Relaxed structures from a DFT study of BH2F adsorbed on Ir(211)

They can include metastable forms and reference structures, such as a clean host or a free molecule. Learned potentials proposed many of the starting structures, and made any amorphous part.

A slab (BFH2Ir72), relaxed in rev-vdW-DF2 with the first 36 atoms held:
76
Lattice="10.5678 0 0 -2.1136 10.3543 0 0 0 25" pbc="T T F"
Ir 9.511 0.863 6
Ir 7.397 2.589 6
Ir 5.284 4.314 6
Ir 3.17 6.04 6
Ir 1.057 7.766 6
Ir -1.057 9.492 6
Ir 3.523 0 6.788
Ir 1.409 1.726 6.788
Ir -0.705 3.451 6.788
Ir 7.75 5.177 6.788
Ir 5.636 6.903 6.788
Ir 3.523 8.629 6.788
Ir 5.988 0.863 7.575
Ir 3.875 2.589 7.575
Ir 1.761 4.314 7.575
Ir -0.352 6.04 7.575
Ir 8.102 7.766 7.575
Ir 5.988 9.492 7.575
Ir 0 0 8.363
Ir 8.454 1.726 8.363
Ir 6.341 3.451 8.363
Ir 4.227 5.177 8.363
Ir 2.114 6.903 8.363
Ir 0 8.629 8.363
Ir 2.466 0.863 9.151
Ir 0.352 2.589 9.151
Ir 8.806 4.314 9.151
Ir 6.693 6.04 9.151
Ir 4.579 7.766 9.151
Ir 2.466 9.492 9.151
Ir 7.045 0 9.938
Ir 4.932 1.726 9.938
Ir 2.818 3.451 9.938
Ir 0.705 5.177 9.938
Ir -1.409 6.903 9.938
Ir 7.045 8.629 9.938
Ir 9.494 0.842 10.731
Ir 7.384 2.569 10.719
Ir 5.268 4.296 10.719
Ir 3.158 6.024 10.72
Ir 1.042 7.747 10.719
Ir -1.073 9.475 10.719
Ir 1.392 1.704 11.454
Ir 9.846 3.43 11.454
Ir 7.728 5.157 11.456
Ir 5.621 6.889 11.466
Ir 3.512 8.61 11.466
Ir 1.393 10.329 11.456
Ir 6.004 0.856 12.255
Ir 3.89 2.59 12.267
Ir 1.769 4.323 12.257
Ir -0.354 6.055 12.267
Ir 8.093 7.779 12.255
Ir 5.999 9.504 12.285
Ir 10.564 0.003 13.146
Ir 8.459 1.722 13.146
Ir 6.35 3.452 13.139
Ir 4.232 5.18 13.149
Ir 2.115 6.908 13.149
Ir -0.001 8.638 13.139
Ir 2.456 0.855 13.775
Ir 0.348 2.583 13.777
Ir 8.801 4.302 13.775
Ir 6.695 5.999 13.77
Ir 4.542 7.719 13.829
Ir 2.425 9.485 13.77
Ir 4.863 1.667 14.502
Ir 2.758 3.379 14.501
Ir 0.646 5.103 14.501
Ir 9.116 6.824 14.502
Ir 7.051 8.53 14.591
Ir 4.834 10.339 14.591
B 5.29 8.636 15.744
H 6.934 0.611 16.073
H 7.666 8.642 16.073
F 4.952 8.222 16.95

A slab (BFH2Ir72), relaxed in rev-vdW-DF2 with the first 36 atoms held:
76
Lattice="10.5678 0 0 -2.1136 10.3543 0 0 0 25" pbc="T T F"
Ir 9.511 0.863 6
Ir 7.397 2.589 6
Ir 5.284 4.314 6
Ir 3.17 6.04 6
Ir 1.057 7.766 6
Ir -1.057 9.492 6
Ir 3.523 0 6.788
Ir 1.409 1.726 6.788
Ir -0.705 3.451 6.788
Ir 7.75 5.177 6.788
Ir 5.636 6.903 6.788
Ir 3.523 8.629 6.788
Ir 5.988 0.863 7.575
Ir 3.875 2.589 7.575
Ir 1.761 4.314 7.575
Ir -0.352 6.04 7.575
Ir 8.102 7.766 7.575
Ir 5.988 9.492 7.575
Ir 0 0 8.363
Ir 8.454 1.726 8.363
Ir 6.341 3.451 8.363
Ir 4.227 5.177 8.363
Ir 2.114 6.903 8.363
Ir 0 8.629 8.363
Ir 2.466 0.863 9.151
Ir 0.352 2.589 9.151
Ir 8.806 4.314 9.151
Ir 6.693 6.04 9.151
Ir 4.579 7.766 9.151
Ir 2.466 9.492 9.151
Ir 7.045 0 9.938
Ir 4.932 1.726 9.938
Ir 2.818 3.451 9.938
Ir 0.705 5.177 9.938
Ir -1.409 6.903 9.938
Ir 7.045 8.629 9.938
Ir 9.496 0.845 10.72
Ir 7.38 2.567 10.716
Ir 5.272 4.3 10.72
Ir 3.159 6.024 10.716
Ir 1.041 7.751 10.72
Ir -1.07 9.478 10.721
Ir 3.504 8.608 11.449
Ir 1.397 1.691 11.479
Ir 9.845 3.424 11.451
Ir 7.727 5.148 11.455
Ir 5.616 6.877 11.452
Ir 1.378 10.336 11.477
Ir 1.76 4.314 12.23
Ir -0.351 6.044 12.249
Ir 5.971 0.882 12.274
Ir 3.865 2.603 12.268
Ir 8.106 7.77 12.256
Ir 5.994 9.496 12.253
Ir 8.451 1.73 13.147
Ir 6.336 3.455 13.14
Ir 4.225 5.174 13.144
Ir 2.118 6.899 13.149
Ir -0.001 8.615 13.131
Ir 8.439 10.348 13.126
Ir 0.313 2.589 13.763
Ir 8.801 4.302 13.778
Ir 6.686 6.026 13.778
Ir 4.569 7.747 13.771
Ir 2.474 9.453 13.768
Ir 2.453 0.827 13.908
Ir 4.954 1.641 14.513
Ir 2.737 3.402 14.547
Ir 0.659 5.116 14.49
Ir 9.098 6.824 14.497
Ir 6.982 8.551 14.501
Ir 4.897 10.271 14.497
H 2.078 0.403 15.467
B 2.65 1.75 15.987
F 3.876 1.442 16.631
H 1.739 1.946 16.76

A slab (BFH2Ir72), relaxed in rev-vdW-DF2 with the first 36 atoms held:
76
Lattice="10.5678 0 0 -2.1136 10.3543 0 0 0 25" pbc="T T F"
Ir 9.511 0.863 6
Ir 7.397 2.589 6
Ir 5.284 4.314 6
Ir 3.17 6.04 6
Ir 1.057 7.766 6
Ir -1.057 9.492 6
Ir 3.523 0 6.788
Ir 1.409 1.726 6.788
Ir -0.705 3.451 6.788
Ir 7.75 5.177 6.788
Ir 5.636 6.903 6.788
Ir 3.523 8.629 6.788
Ir 5.988 0.863 7.575
Ir 3.875 2.589 7.575
Ir 1.761 4.314 7.575
Ir -0.352 6.04 7.575
Ir 8.102 7.766 7.575
Ir 5.988 9.492 7.575
Ir 0 0 8.363
Ir 8.454 1.726 8.363
Ir 6.341 3.451 8.363
Ir 4.227 5.177 8.363
Ir 2.114 6.903 8.363
Ir 0 8.629 8.363
Ir 2.466 0.863 9.151
Ir 0.352 2.589 9.151
Ir 8.806 4.314 9.151
Ir 6.693 6.04 9.151
Ir 4.579 7.766 9.151
Ir 2.466 9.492 9.151
Ir 7.045 0 9.938
Ir 4.932 1.726 9.938
Ir 2.818 3.451 9.938
Ir 0.705 5.177 9.938
Ir -1.409 6.903 9.938
Ir 7.045 8.629 9.938
Ir 9.494 0.842 10.719
Ir 7.382 2.567 10.719
Ir 5.269 4.296 10.714
Ir 3.155 6.021 10.713
Ir 1.042 7.748 10.714
Ir -1.075 9.472 10.719
Ir 1.391 1.704 11.46
Ir 9.846 3.429 11.46
Ir 7.734 5.151 11.455
Ir 5.617 6.874 11.46
Ir 3.499 8.604 11.46
Ir 1.387 10.333 11.455
Ir 5.986 0.878 12.265
Ir 3.879 2.6 12.264
Ir 1.768 4.323 12.261
Ir -0.342 6.046 12.263
Ir 8.118 7.767 12.265
Ir 5.995 9.499 12.256
Ir 6.336 3.455 13.133
Ir 4.236 5.19 13.127
Ir 2.125 6.914 13.127
Ir 0.004 8.625 13.133
Ir 0 0.003 13.153
Ir 8.457 1.727 13.152
Ir 2.447 0.819 13.772
Ir 0.337 2.569 13.77
Ir 8.768 4.287 13.773
Ir 6.687 6.027 13.777
Ir 4.578 7.764 13.774
Ir 2.454 9.483 13.777
Ir 4.869 1.648 14.521
Ir 9.096 6.826 14.52
Ir 6.988 8.558 14.5
Ir 4.874 10.284 14.499
Ir 2.771 3.419 14.564
Ir 0.682 5.124 14.564
H 4.105 2.9 15.612
H -0.093 6.327 15.612
B 2.416 5.116 15.693
F 2.962 5.784 16.673

A slab (BFH2Ir72), relaxed in rev-vdW-DF2 with the first 36 atoms held:
76
Lattice="10.5678 0 0 -2.1136 10.3543 0 0 0 25" pbc="T T F"
Ir 9.511 0.863 6
Ir 7.397 2.589 6
Ir 5.284 4.314 6
Ir 3.17 6.04 6
Ir 1.057 7.766 6
Ir -1.057 9.492 6
Ir 3.523 0 6.788
Ir 1.409 1.726 6.788
Ir -0.705 3.451 6.788
Ir 7.75 5.177 6.788
Ir 5.636 6.903 6.788
Ir 3.523 8.629 6.788
Ir 5.988 0.863 7.575
Ir 3.875 2.589 7.575
Ir 1.761 4.314 7.575
Ir -0.352 6.04 7.575
Ir 8.102 7.766 7.575
Ir 5.988 9.492 7.575
Ir 0 0 8.363
Ir 8.454 1.726 8.363
Ir 6.341 3.451 8.363
Ir 4.227 5.177 8.363
Ir 2.114 6.903 8.363
Ir 0 8.629 8.363
Ir 2.466 0.863 9.151
Ir 0.352 2.589 9.151
Ir 8.806 4.314 9.151
Ir 6.693 6.04 9.151
Ir 4.579 7.766 9.151
Ir 2.466 9.492 9.151
Ir 7.045 0 9.938
Ir 4.932 1.726 9.938
Ir 2.818 3.451 9.938
Ir 0.705 5.177 9.938
Ir -1.409 6.903 9.938
Ir 7.045 8.629 9.938
Ir 9.498 0.846 10.715
Ir 7.389 2.581 10.71
Ir 5.278 4.305 10.71
Ir 3.157 6.024 10.715
Ir 1.05 7.754 10.718
Ir -1.066 9.482 10.718
Ir 1.4 1.687 11.475
Ir 9.846 3.422 11.457
Ir 7.729 5.151 11.45
Ir 5.611 6.88 11.457
Ir 3.487 8.612 11.475
Ir 1.388 10.328 11.48
Ir 5.973 0.864 12.248
Ir 3.879 2.574 12.248
Ir 1.765 4.318 12.244
Ir 5.991 9.495 12.244
Ir -0.351 6.051 12.258
Ir 8.113 7.769 12.258
Ir 10.533 0.008 13.114
Ir 2.128 6.87 13.114
Ir 8.442 1.726 13.159
Ir 6.331 3.44 13.156
Ir 4.229 5.165 13.159
Ir -0.025 8.597 13.151
Ir 0.327 2.587 13.773
Ir 8.787 4.293 13.771
Ir 6.676 6.017 13.771
Ir 4.583 7.74 13.773
Ir 2.422 0.888 13.964
Ir 2.499 9.453 13.964
Ir 4.929 1.723 14.512
Ir 2.765 3.452 14.499
Ir 0.636 5.107 14.5
Ir 9.073 6.798 14.515
Ir 6.99 8.547 14.5
Ir 4.943 10.302 14.499
B 0.622 9.39 15.009
H 1.947 0.995 15.485
H 2.7 9.009 15.484
F 0.339 9.044 16.261
